Relaxed structures from a DFT study of Cu on In's site in free-standing monolayer InSe

They can include metastable forms and reference structures, such as a clean host or a free molecule. Learned potentials proposed many of the starting structures, and made any amorphous part.

A slab (CuIn71Se72, charge -1, net moment 1 μB), relaxed in HSE06:
144
Lattice="24.2335 0 0 -12.1167 20.9868 0 0 0 21" pbc="T T F"
Se 4.035 2.33 7.834
Se 8.073 2.329 7.836
Se 12.116 2.332 7.827
Se 16.159 2.33 7.834
Se 20.198 2.33 7.83
Se -2.014 5.826 7.829
Se 2.015 5.826 7.831
Se 6.053 5.827 7.837
Se 10.095 5.829 7.828
Se 14.137 5.829 7.827
Se 18.179 5.828 7.834
Se -4.038 9.326 7.831
Se 0 9.322 7.839
Se 4.038 9.326 7.834
Se 8.077 9.328 7.829
Se 12.116 9.33 7.828
Se 16.156 9.328 7.826
Se -6.06 12.828 7.831
Se -2.02 12.825 7.831
Se 2.019 12.825 7.832
Se 6.059 12.827 7.833
Se 10.097 12.83 7.836
Se 14.136 12.831 7.836
Se -8.08 16.331 7.83
Se -4.044 16.326 7.839
Se 0 16.323 7.831
Se 4.044 16.326 7.838
Se 8.08 16.33 7.829
Se 12.117 16.328 7.832
Se -6.065 19.819 7.831
Se -2.022 19.821 7.832
Se 2.021 19.821 7.831
Se 6.065 19.819 7.828
Se 0 2.26 8.006
Se -10.161 19.858 8.012
Se 10.162 19.858 8.005
In 4.052 0.011 9.133
In 12.117 -0.001 9.081
In 20.183 0.011 9.128
In 2.035 3.504 9.131
In 6.041 3.488 9.09
In 10.093 3.494 9.081
In 14.14 3.494 9.08
In 18.192 3.488 9.087
In 22.198 3.504 9.129
In -4.026 6.988 9.086
In 0 6.982 9.097
In 4.026 6.988 9.089
In 8.072 6.994 9.082
In 12.116 6.996 9.078
In 16.161 6.994 9.08
In -6.058 10.494 9.081
In -2.019 10.492 9.085
In 2.019 10.492 9.087
In 6.057 10.494 9.084
In 10.096 10.499 9.082
In 14.137 10.499 9.081
In -8.078 14.007 9.087
In -4.041 13.993 9.085
In 0 13.992 9.084
In 4.04 13.993 9.086
In 8.078 14.007 9.087
In 12.117 14.011 9.09
In -6.071 17.496 9.097
In -2.022 17.49 9.085
In 2.022 17.49 9.084
In 6.071 17.497 9.095
In 10.1 17.474 9.129
In 14.133 17.472 9.133
In -4.052 20.98 9.088
In 4.052 20.98 9.085
In -0.001 0.002 9.511
In 12.116 -0.002 11.879
In -2.004 3.477 11.919
In 2.003 3.477 11.921
In 6.037 3.486 11.891
In 10.093 3.494 11.879
In 14.14 3.494 11.878
In 18.195 3.486 11.887
In -4.024 6.987 11.886
In 0 6.98 11.901
In 4.023 6.987 11.89
In 8.071 6.994 11.88
In 12.116 6.996 11.876
In 16.161 6.994 11.878
In -6.057 10.494 11.879
In -2.02 10.491 11.884
In 2.019 10.491 11.885
In 6.056 10.495 11.882
In 10.095 10.499 11.879
In 14.137 10.499 11.878
In -8.079 14.009 11.888
In -4.041 13.993 11.883
In 0 13.991 11.883
In 4.04 13.993 11.884
In 8.077 14.009 11.888
In 12.116 14.015 11.89
In -10.108 17.513 11.922
In -6.073 17.497 11.901
In -2.022 17.49 11.884
In 2.021 17.49 11.883
In 6.071 17.497 11.898
In 10.108 17.515 11.919
In -8.104 20.983 11.923
In -4.055 20.978 11.888
In 4.054 20.978 11.886
In 8.105 20.983 11.918
Cu 0.001 0 12.198
Se -0.001 2.269 13.035
Se -10.15 19.851 13.038
Se 10.151 19.853 13.035
Se 8.079 2.331 13.132
Se 12.116 2.332 13.131
Se 16.154 2.331 13.13
Se 6.058 5.832 13.133
Se 10.097 5.83 13.129
Se 14.136 5.83 13.128
Se 18.174 5.831 13.13
Se -4.042 9.329 13.133
Se -0.001 9.332 13.136
Se 4.04 9.33 13.136
Se 8.078 9.327 13.132
Se 12.117 9.327 13.129
Se 16.155 9.327 13.13
Se -6.058 12.822 13.133
Se -2.019 12.826 13.135
Se 2.018 12.826 13.136
Se 6.057 12.823 13.135
Se 10.095 12.824 13.132
Se 14.137 12.824 13.132
Se -4.036 16.321 13.135
Se 0 16.323 13.135
Se 4.035 16.322 13.135
Se -2.017 19.822 13.133
Se 2.017 19.822 13.132
Se 4.048 2.338 13.174
Se 20.184 2.338 13.169
Se -2.023 5.842 13.159
Se 2.021 5.842 13.162
Se -8.068 16.314 13.162
Se 8.069 16.316 13.159
Se 12.116 16.312 13.172
Se -6.046 19.817 13.162
Se 6.047 19.817 13.157

A slab (CuIn71Se72, charge -1, net moment 1 μB), relaxed in HSE06:
144
Lattice="24.2335 0 0 -12.1167 20.9868 0 0 0 21" pbc="T T F"
Se -0.001 2.458 7.606
Se -2.068 5.971 7.561
Se 2.068 5.972 7.56
Se 4.143 2.254 7.707
Se 20.091 2.253 7.71
Se 0 9.411 7.733
Se 8.108 2.314 7.84
Se 16.126 2.314 7.841
Se 6.09 5.837 7.792
Se 10.11 5.834 7.842
Se 14.124 5.834 7.842
Se 18.144 5.837 7.794
Se -4.077 9.391 7.791
Se 4.077 9.391 7.79
Se -2.037 12.878 7.836
Se 2.037 12.879 7.836
Se 12.117 2.325 7.85
Se 8.102 9.36 7.853
Se 12.117 9.355 7.88
Se 16.132 9.36 7.853
Se -6.098 12.884 7.894
Se 6.098 12.884 7.894
Se 10.118 12.879 7.944
Se 14.116 12.879 7.944
Se 0.001 16.345 7.874
Se -4.077 16.353 7.913
Se 4.078 16.354 7.915
Se -6.088 19.816 7.927
Se -2.023 19.816 7.87
Se 2.024 19.816 7.872
Se 6.088 19.816 7.931
Se -8.157 16.413 8.015
Se 8.156 16.412 8.018
Se 12.116 16.406 8.057
Se -10.204 19.945 8.262
Se 10.204 19.945 8.267
In 2.124 3.62 8.718
In 22.109 3.62 8.72
In 0 7.024 8.863
In 6.07 3.496 9.036
In 18.163 3.496 9.039
In -4.048 7.032 8.984
In 4.048 7.032 8.983
In -2.028 10.522 9.033
In 2.028 10.523 9.033
In 12.117 -0.001 9.115
In 10.106 3.501 9.1
In 14.128 3.502 9.102
In 8.09 7.012 9.077
In 12.117 7.008 9.108
In 16.144 7.012 9.079
In -6.08 10.527 9.101
In 6.08 10.527 9.101
In 10.104 10.518 9.145
In 14.13 10.519 9.145
In -4.05 14.011 9.137
In 0 14.005 9.103
In 4.05 14.011 9.138
In -2.025 17.494 9.139
In 2.025 17.494 9.14
In -4.036 20.984 9.127
In 4.036 20.985 9.13
In 4.102 0.074 9.249
In -8.097 14.038 9.199
In 8.097 14.037 9.2
In 12.117 14.035 9.24
In -6.074 17.508 9.223
In 6.074 17.508 9.226
In 20.131 0.075 9.253
In 0.001 0.433 9.264
In 10.136 17.513 9.416
In 14.097 17.515 9.414
In 2.136 3.426 11.49
In 22.096 3.428 11.492
Se -0.002 1.658 11.669
In 0 6.929 11.667
In 6.038 3.472 11.846
In 18.195 3.472 11.848
In -3.993 6.929 11.792
In 3.994 6.929 11.79
In -2.01 10.457 11.833
In 2.01 10.457 11.833
In 10.093 3.493 11.901
In 14.141 3.494 11.902
In 8.07 6.986 11.878
In 12.117 6.989 11.91
In 16.164 6.986 11.879
In 6.039 10.455 11.901
In 10.092 10.482 11.946
In 14.142 10.482 11.946
In 18.195 10.455 11.901
In -4.028 13.966 11.938
In 0 13.967 11.904
In 4.028 13.966 11.939
In -2.015 17.476 11.94
In 2.015 17.476 11.941
In -4.039 20.97 11.928
In 0 20.981 11.916
In 4.04 20.97 11.931
In -8.059 13.968 11.999
In 8.059 13.967 12
In 12.117 13.99 12.044
In -6.054 17.476 12.025
In 6.054 17.476 12.028
In -8.11 20.947 12.046
In 8.115 20.948 12.05
In -10.092 17.482 12.207
In 10.091 17.482 12.209
Se -1.94 5.657 12.927
Se 1.94 5.656 12.925
Cu 12.113 20.54 12.882
Se 0 9.21 13.019
Se 8.051 2.341 13.138
Se 16.182 2.341 13.141
Se 3.949 2.396 13.093
Se 20.284 2.396 13.096
Se 6.017 5.813 13.076
Se 10.083 5.825 13.149
Se 14.15 5.826 13.15
Se 18.217 5.813 13.077
Se -3.996 9.24 13.085
Se 3.996 9.24 13.084
Se -2.001 12.759 13.144
Se 2.001 12.759 13.144
Se 12.117 2.334 13.158
Se 8.056 9.296 13.162
Se 12.117 9.306 13.185
Se 16.177 9.296 13.163
Se -6.021 12.762 13.195
Se 6.021 12.762 13.195
Se 10.08 12.786 13.242
Se 14.154 12.786 13.242
Se -4.005 16.288 13.214
Se 0 16.29 13.18
Se 4.005 16.288 13.216
Se -6.017 19.827 13.245
Se -2.01 19.818 13.181
Se 2.01 19.818 13.182
Se 6.019 19.828 13.246
Se -8.011 16.252 13.315
Se 8.012 16.25 13.316
Se 12.117 16.257 13.402
Se -9.981 19.768 13.432
Se 9.978 19.764 13.44

A slab (CuIn71Se72, charge -2), relaxed in HSE06:
144
Lattice="24.2335 0 0 -12.1167 20.9868 0 0 0 21" pbc="T T F"
Se -0.001 2.282 7.823
Se 4.02 2.32 7.84
Se 8.07 2.33 7.826
Se 12.117 2.332 7.827
Se 16.164 2.331 7.829
Se 20.212 2.322 7.841
Se -2.018 5.819 7.836
Se 2.016 5.818 7.833
Se 6.053 5.824 7.826
Se 10.097 5.829 7.826
Se 14.139 5.83 7.829
Se 18.18 5.825 7.831
Se -4.04 9.324 7.831
Se -0.001 9.323 7.829
Se 4.038 9.324 7.825
Se 8.079 9.328 7.826
Se 12.118 9.33 7.828
Se 16.156 9.328 7.832
Se -6.062 12.827 7.832
Se -2.022 12.824 7.829
Se 2.02 12.825 7.826
Se 6.062 12.827 7.826
Se 10.101 12.833 7.829
Se 14.135 12.833 7.832
Se -8.086 16.33 7.838
Se -4.043 16.324 7.83
Se -0.001 16.324 7.826
Se 4.043 16.325 7.827
Se 8.087 16.331 7.834
Se 12.118 16.344 7.843
Se -10.142 19.845 7.825
Se -6.07 19.823 7.835
Se -2.023 19.822 7.826
Se 2.023 19.823 7.826
Se 6.069 19.825 7.834
Se 10.14 19.846 7.823
In -1.955 3.45 9.097
In 1.954 3.45 9.095
In 6.022 3.477 9.079
In 10.086 3.49 9.075
In 14.148 3.49 9.078
In 18.211 3.477 9.083
In -4.021 6.979 9.086
In 0 6.974 9.087
In 4.02 6.979 9.08
In 8.065 6.99 9.075
In 12.117 6.996 9.077
In 16.169 6.99 9.081
In -6.054 10.496 9.082
In -2.018 10.487 9.08
In 2.017 10.487 9.077
In 6.054 10.496 9.075
In 10.096 10.508 9.077
In 14.138 10.508 9.081
In -8.083 14.015 9.087
In -4.044 13.996 9.081
In 0 13.991 9.077
In 4.044 13.996 9.076
In 8.084 14.016 9.082
In 12.117 14.033 9.084
In -6.077 17.5 9.089
In -2.027 17.49 9.078
In 2.026 17.49 9.077
In 6.077 17.5 9.085
In -10.106 17.569 9.099
In 10.107 17.569 9.097
In -8.152 20.954 9.097
In -4.063 20.979 9.081
In 0 20.982 9.076
In 4.063 20.98 9.082
In 8.152 20.955 9.096
In -0.002 0.001 9.53
In -1.925 3.412 11.903
In 1.926 3.412 11.902
In 6.018 3.474 11.875
In 10.085 3.489 11.873
In 14.148 3.489 11.875
In 18.215 3.474 11.879
In -4.015 6.974 11.883
In 0 6.968 11.888
In 4.016 6.974 11.877
In 8.064 6.989 11.872
In 12.116 6.995 11.874
In 16.169 6.989 11.878
In -6.053 10.496 11.88
In -2.017 10.486 11.88
In 2.018 10.486 11.876
In 6.053 10.496 11.873
In 10.096 10.508 11.875
In 14.137 10.508 11.879
In -8.085 14.022 11.884
In -4.044 13.997 11.88
In 0 13.991 11.876
In 4.044 13.997 11.875
In 8.084 14.022 11.879
In 12.117 14.038 11.88
In -6.082 17.503 11.891
In -2.026 17.491 11.877
In 2.027 17.491 11.876
In 6.082 17.503 11.887
In -10.125 17.614 11.906
In 10.125 17.613 11.903
In -8.199 20.948 11.904
In 8.199 20.949 11.903
In -4.069 20.977 11.879
In 0 20.981 11.874
In 4.069 20.977 11.879
Cu 0.001 -0.001 12.13
Se 4.027 2.325 13.129
Se 8.072 2.332 13.124
Se 12.116 2.332 13.122
Se 16.161 2.331 13.126
Se 20.207 2.324 13.131
Se -2.018 5.817 13.131
Se 2.02 5.818 13.128
Se 6.055 5.824 13.123
Se 10.095 5.829 13.122
Se 14.136 5.828 13.125
Se 18.178 5.824 13.129
Se -4.039 9.325 13.13
Se 0.001 9.327 13.129
Se 4.04 9.325 13.124
Se 8.077 9.327 13.121
Se 12.115 9.328 13.124
Se 16.155 9.327 13.127
Se -6.06 12.826 13.13
Se -2.018 12.825 13.127
Se 2.021 12.825 13.124
Se 6.06 12.825 13.124
Se 10.099 12.83 13.126
Se 14.132 12.831 13.13
Se -8.088 16.33 13.133
Se -4.038 16.324 13.13
Se 0.001 16.324 13.125
Se 4.039 16.323 13.127
Se 8.088 16.329 13.129
Se 12.116 16.338 13.133
Se -6.068 19.828 13.13
Se -2.02 19.823 13.125
Se 2.021 19.822 13.125
Se 6.069 19.826 13.129
Se 0.001 2.257 13.174
Se -10.16 19.858 13.177
Se 10.162 19.858 13.174

A slab (CuIn71Se72, charge +2), relaxed in rev-vdW-DF2:
144
Lattice="24.2958 0 0 -12.1479 21.0408 0 0 0 21" pbc="T T F"
Se 4.242 2.415 7.331
Se -9.955 19.72 7.354
Se -5.839 19.784 7.399
Se -7.958 16.188 7.468
Se 2.035 5.96 7.624
Se 12.034 16.303 7.646
Se 0.242 2.069 7.718
Se 8.209 2.346 7.666
Se 6.12 5.892 7.709
Se 14.176 12.809 7.746
Se -3.936 16.285 7.659
Se -1.892 19.852 7.708
Se 12.241 2.336 7.811
Se 10.17 5.852 7.775
Se 0.007 9.326 7.842
Se 12.162 9.334 7.806
Se 16.228 9.297 7.849
Se 4.071 9.392 7.779
Se 8.116 9.367 7.782
Se -6.011 12.75 7.751
Se -1.974 12.794 7.799
Se 10.103 12.841 7.793
Se 2.057 12.859 7.813
Se 6.09 12.879 7.822
Se 0.083 16.343 7.786
Se 14.223 5.824 7.877
Se -3.998 9.229 7.913
Se 4.11 16.385 7.878
Se 8.115 16.399 7.891
Se 2.134 19.878 7.873
Se 16.314 2.332 7.989
Se 18.273 5.787 7.986
Se 6.205 19.895 8.014
Se -1.968 5.7 8.116
Se 20.332 2.268 8.2
Se 10.244 19.912 8.164
In -7.888 21.03 8.47
In 14.275 17.345 8.622
In 2.265 3.541 8.656
In -6.016 17.488 8.791
In 6.154 3.504 8.889
In -3.97 21.01 8.893
In -1.703 3.254 9.016
In 10.184 3.508 9.045
In 4.092 7.038 8.999
In -8.05 13.966 8.969
In -4.014 13.991 9.028
In 12.154 14.002 9.023
In -1.973 17.514 9.005
In -11.71 20.749 9.01
In 0.112 7.026 9.139
In 8.141 7.028 9.05
In 12.166 7.011 9.114
In 2.052 10.532 9.098
In 6.105 10.535 9.091
In 10.137 10.514 9.094
In 14.181 10.5 9.091
In 18.247 10.472 9.129
In 0.026 14.017 9.094
In 4.071 14.027 9.131
In 8.113 14.025 9.127
In 2.059 17.525 9.143
In 0.06 21.033 9.095
In 14.207 3.499 9.178
In 16.202 7.005 9.201
In -2.001 10.504 9.153
In 10.173 17.437 9.217
In 6.102 17.516 9.239
In 4.109 21.016 9.249
In 20.243 6.969 9.301
In 18.242 3.523 9.364
In 8.138 20.967 9.492
In 4.08 0.145 11.252
In 2.176 3.676 11.448
In 14.063 17.451 11.409
Se -0.606 2.52 11.468
Se -10.722 20.279 11.481
In -6.131 17.563 11.599
In 6.024 3.491 11.712
In -4.135 21.026 11.703
In 4.051 7.021 11.82
In -8.139 14.103 11.781
In -4.077 14.059 11.834
In 12.134 14.058 11.839
In -2.062 17.539 11.81
In 10.077 3.506 11.852
In 8.096 7.016 11.857
In 12.114 7.026 11.924
In 0.059 7.065 11.942
In 2.026 10.54 11.907
In 6.078 10.519 11.899
In 10.117 10.531 11.903
In 14.146 10.548 11.899
In 18.168 10.589 11.935
In -0.018 14.038 11.903
In 4.037 14.018 11.94
In 8.09 14.035 11.937
In -0.067 21.036 11.9
In 14.091 3.512 11.985
In 16.131 7.055 12.013
In -2.041 10.557 11.957
In 1.988 17.524 11.95
In 10.107 17.587 12.024
Cu 23.618 0.218 12.136
In 20.108 7.12 12.096
In 6.044 17.509 12.05
In 3.983 21.014 12.054
In 18.062 3.567 12.162
In 8.039 20.943 12.281
Se -6.324 19.927 12.831
Se 3.883 2.244 12.87
Se -8.21 16.548 12.913
Se 7.99 2.3 13.034
In 21.926 3.686 12.955
Se -4.169 16.444 13.028
Se 2.03 5.717 13.114
Se 6.038 5.781 13.074
Se 14.176 12.924 13.121
Se -6.135 12.969 13.139
Se 12.269 16.449 13.084
Se -2.166 19.879 13.091
Se 12.045 2.325 13.211
Se 10.078 5.824 13.175
Se 4.038 9.31 13.167
Se 8.091 9.333 13.182
Se 0.004 9.372 13.24
Se 12.136 9.37 13.204
Se 16.161 9.415 13.245
Se 6.068 12.839 13.217
Se -2.072 12.912 13.192
Se 1.995 12.855 13.214
Se 10.151 12.884 13.183
Se -0.083 16.377 13.182
Se 14.111 5.857 13.268
Se -4.096 9.47 13.294
Se 3.99 16.332 13.271
Se 8.105 16.344 13.288
Se 1.91 19.856 13.258
Se 16.066 2.323 13.36
Se 18.141 5.913 13.414
Se 5.934 19.813 13.43
Se 10.122 19.869 13.424
Se -2.025 6.147 13.482
Se 19.949 2.264 13.669

A slab (CuIn71Se72, charge +1, net moment 1 μB), relaxed in rev-vdW-DF2:
144
Lattice="24.2958 0 0 -12.1479 21.0408 0 0 0 21" pbc="T T F"
Se 0 2.44 7.571
Se -2.069 5.986 7.615
Se 2.069 5.986 7.615
Se 4.154 2.278 7.739
Se 20.143 2.278 7.744
Se 0 9.431 7.743
Se 8.131 2.326 7.83
Se 12.148 2.336 7.846
Se 16.166 2.326 7.83
Se 6.107 5.861 7.793
Se 10.136 5.853 7.84
Se 14.161 5.853 7.84
Se 18.189 5.86 7.794
Se -4.083 9.407 7.8
Se 4.083 9.407 7.8
Se -2.039 12.898 7.835
Se 2.039 12.898 7.835
Se 8.118 9.382 7.851
Se 12.148 9.377 7.872
Se 16.178 9.382 7.851
Se -6.106 12.905 7.883
Se 6.106 12.905 7.883
Se 10.138 12.901 7.92
Se 14.158 12.901 7.92
Se -4.076 16.385 7.891
Se 0 16.378 7.864
Se 4.077 16.385 7.892
Se -6.08 19.859 7.891
Se -2.024 19.866 7.858
Se 2.024 19.866 7.859
Se 6.081 19.859 7.892
Se -8.158 16.437 7.968
Se 8.158 16.437 7.969
Se 12.148 16.423 7.996
Se -10.196 19.957 8.182
Se 10.198 19.956 8.182
In 2.099 3.613 8.745
In 22.199 3.613 8.745
In 0.001 7.064 8.942
In 4.078 7.057 9.046
In 20.218 7.057 9.047
In 8.114 0.001 9.148
In 12.148 0.001 9.142
In 16.182 0.001 9.149
In 6.116 3.528 9.081
In 10.136 3.517 9.134
In 14.161 3.517 9.134
In 18.179 3.527 9.083
In 8.117 7.035 9.118
In 12.148 7.029 9.143
In 16.179 7.035 9.119
In -2.032 10.545 9.082
In 2.033 10.546 9.082
In 6.094 10.55 9.139
In 18.201 10.55 9.139
In 0 14.035 9.136
In 4.13 0.045 9.224
In 20.168 0.043 9.226
In 0.001 0.354 9.194
In 10.13 10.541 9.172
In 14.166 10.541 9.172
In -4.056 14.04 9.163
In 4.056 14.04 9.163
In -8.113 14.063 9.209
In 8.113 14.062 9.21
In 12.148 14.052 9.241
In -6.078 17.54 9.223
In -2.027 17.535 9.161
In 2.027 17.535 9.162
In 6.078 17.54 9.225
In 10.154 17.522 9.373
In 14.142 17.522 9.373
In 2.158 3.43 11.545
In 22.137 3.434 11.545
Se -0.002 1.552 11.652
In 0 6.961 11.747
In 6.095 3.505 11.893
In 10.126 3.509 11.942
In 14.169 3.509 11.941
In 18.199 3.505 11.895
In 4.025 6.953 11.857
In 8.1 7.012 11.926
In 16.195 7.012 11.926
In 20.27 6.954 11.858
In -2.015 10.484 11.888
In 2.015 10.485 11.888
In 6.058 10.484 11.947
In 18.237 10.485 11.947
In 0 14.002 11.943
In 0 21.035 11.95
In 12.148 7.014 11.951
In 10.12 10.513 11.98
In 14.175 10.512 11.98
In -8.085 14.006 12.017
In -4.038 14.002 11.97
In 4.038 14.002 11.97
In 8.084 14.005 12.018
In -6.06 17.517 12.03
In -2.019 17.519 11.969
In 2.019 17.519 11.969
In 6.059 17.517 12.032
In -8.058 21.013 12.025
In -4.031 21.029 11.956
In 4.031 21.029 11.957
In 8.06 21.011 12.027
In 12.148 14.02 12.052
In 10.123 17.513 12.17
In 14.172 17.513 12.17
Cu 12.147 20.527 12.879
Se -1.95 5.658 13.013
Se 1.95 5.656 13.011
Se 3.981 2.387 13.143
Se 20.315 2.387 13.143
Se 0 9.24 13.129
Se 8.083 2.342 13.222
Se 12.148 2.338 13.233
Se 16.211 2.342 13.224
Se 6.048 5.833 13.18
Se 10.113 5.843 13.231
Se 14.182 5.843 13.231
Se 18.249 5.833 13.18
Se -4.009 9.269 13.18
Se 4.009 9.268 13.179
Se 8.083 9.328 13.243
Se 16.213 9.329 13.243
Se -2.01 12.796 13.223
Se 2.01 12.796 13.223
Se 0 16.333 13.249
Se 12.148 9.338 13.261
Se -6.045 12.809 13.263
Se 6.044 12.808 13.263
Se 10.11 12.832 13.303
Se 14.186 12.832 13.303
Se -4.022 16.334 13.278
Se 4.022 16.333 13.278
Se -6.025 19.872 13.302
Se -2.014 19.866 13.251
Se 2.013 19.866 13.251
Se 6.024 19.873 13.303
Se -8.049 16.322 13.354
Se 8.048 16.321 13.354
Se 12.148 16.319 13.429
Se -10.005 19.855 13.419
Se 10.004 19.852 13.424

A slab (CuIn71Se72), relaxed in rev-vdW-DF2:
144
Lattice="24.2958 0 0 -12.1479 21.0408 0 0 0 21" pbc="T T F"
Se -2.071 5.988 7.544
Se 2.071 5.988 7.544
Se 0 2.442 7.607
Se 4.149 2.267 7.683
Se 20.148 2.268 7.684
Se 0 9.435 7.712
Se 8.126 2.324 7.816
Se 12.148 2.334 7.824
Se 16.17 2.323 7.815
Se 10.135 5.849 7.815
Se 14.161 5.849 7.814
Se 6.102 5.855 7.77
Se 18.194 5.855 7.77
Se -4.086 9.415 7.765
Se 4.086 9.415 7.765
Se 8.12 9.383 7.823
Se 12.148 9.378 7.849
Se 16.175 9.383 7.823
Se -2.041 12.911 7.808
Se 2.041 12.911 7.808
Se 0 16.387 7.844
Se -2.029 19.869 7.843
Se 2.029 19.869 7.843
Se -6.111 12.916 7.862
Se 6.112 12.915 7.862
Se 10.142 12.909 7.91
Se 14.154 12.909 7.91
Se -4.087 16.396 7.883
Se 4.087 16.396 7.883
Se -6.105 19.867 7.895
Se 6.104 19.867 7.894
Se 12.148 16.443 8.011
Se -8.173 16.452 7.975
Se 8.173 16.452 7.975
Se -10.23 19.992 8.249
Se 10.231 19.992 8.248
In 2.121 3.629 8.74
In 22.175 3.629 8.74
In 0 7.042 8.883
In -4.056 7.052 8.999
In 4.056 7.052 8.999
In -2.034 10.55 9.045
In 2.034 10.551 9.045
In 8.099 -0.002 9.135
In 12.148 0.001 9.124
In 16.197 -0.002 9.134
In 6.082 3.508 9.051
In 10.131 3.512 9.111
In 14.165 3.512 9.11
In 18.214 3.508 9.05
In 8.11 7.031 9.088
In 12.148 7.026 9.115
In 16.186 7.031 9.087
In 10.129 10.544 9.149
In 14.167 10.544 9.149
In -6.095 10.555 9.108
In 6.095 10.554 9.108
In -4.06 14.047 9.143
In 0 14.041 9.11
In 4.06 14.047 9.143
In -2.03 17.54 9.145
In 2.03 17.54 9.145
In -8.117 14.074 9.2
In 8.117 14.074 9.199
In 12.148 14.07 9.236
In -6.091 17.553 9.226
In 6.091 17.553 9.225
In 4.117 0.081 9.255
In 20.179 0.08 9.253
In 0 0.42 9.32
In 10.16 17.546 9.41
In 14.136 17.546 9.411
In 2.141 3.448 11.522
In 22.155 3.449 11.522
Se -0.001 1.664 11.749
In 0 6.954 11.692
In -4.005 6.95 11.811
In 4.006 6.95 11.811
In -2.016 10.489 11.849
In 2.017 10.489 11.85
In 6.053 3.481 11.866
In 10.118 3.502 11.917
In 14.177 3.502 11.916
In 18.242 3.481 11.865
In 8.091 7.004 11.893
In 12.148 7.006 11.923
In 16.205 7.004 11.892
In 6.055 10.482 11.914
In 18.24 10.482 11.913
In -4.039 14.004 11.95
In 0 14.006 11.917
In 4.039 14.004 11.949
In -4.052 21.023 11.942
In 0 21.034 11.93
In 4.052 21.023 11.941
In 10.118 10.507 11.955
In 14.178 10.507 11.955
In -8.079 14.003 12.006
In 8.079 14.002 12.006
In 12.148 14.023 12.046
In -6.073 17.521 12.034
In -2.021 17.522 11.952
In 2.021 17.522 11.951
In 6.073 17.521 12.033
In -8.13 21.007 12.055
In 8.131 21.007 12.053
In 10.122 17.513 12.208
In 14.174 17.513 12.209
Cu 12.148 20.557 12.858
Se -1.946 5.684 12.991
Se 1.946 5.684 12.991
Se 6.034 5.83 13.13
Se 18.261 5.83 13.129
Se 0 9.241 13.074
Se -4.007 9.268 13.138
Se 4.007 9.268 13.138
Se 8.072 2.346 13.191
Se 12.148 2.339 13.209
Se 16.224 2.346 13.19
Se 3.961 2.403 13.152
Se 20.334 2.403 13.151
Se 10.11 5.84 13.2
Se 14.186 5.84 13.199
Se 8.078 9.321 13.212
Se 12.148 9.329 13.232
Se 16.218 9.321 13.211
Se -6.037 12.794 13.241
Se -2.007 12.796 13.194
Se 2.007 12.796 13.194
Se 6.037 12.794 13.241
Se 0 16.334 13.228
Se -2.016 19.869 13.23
Se 2.017 19.869 13.229
Se 10.106 12.817 13.284
Se 14.19 12.817 13.284
Se -4.018 16.332 13.26
Se 4.018 16.332 13.26
Se -6.037 19.877 13.293
Se 6.038 19.877 13.292
Se -8.033 16.292 13.361
Se 8.033 16.292 13.36
Se 12.148 16.29 13.449
Se -10.025 19.822 13.456
Se 10.026 19.822 13.456
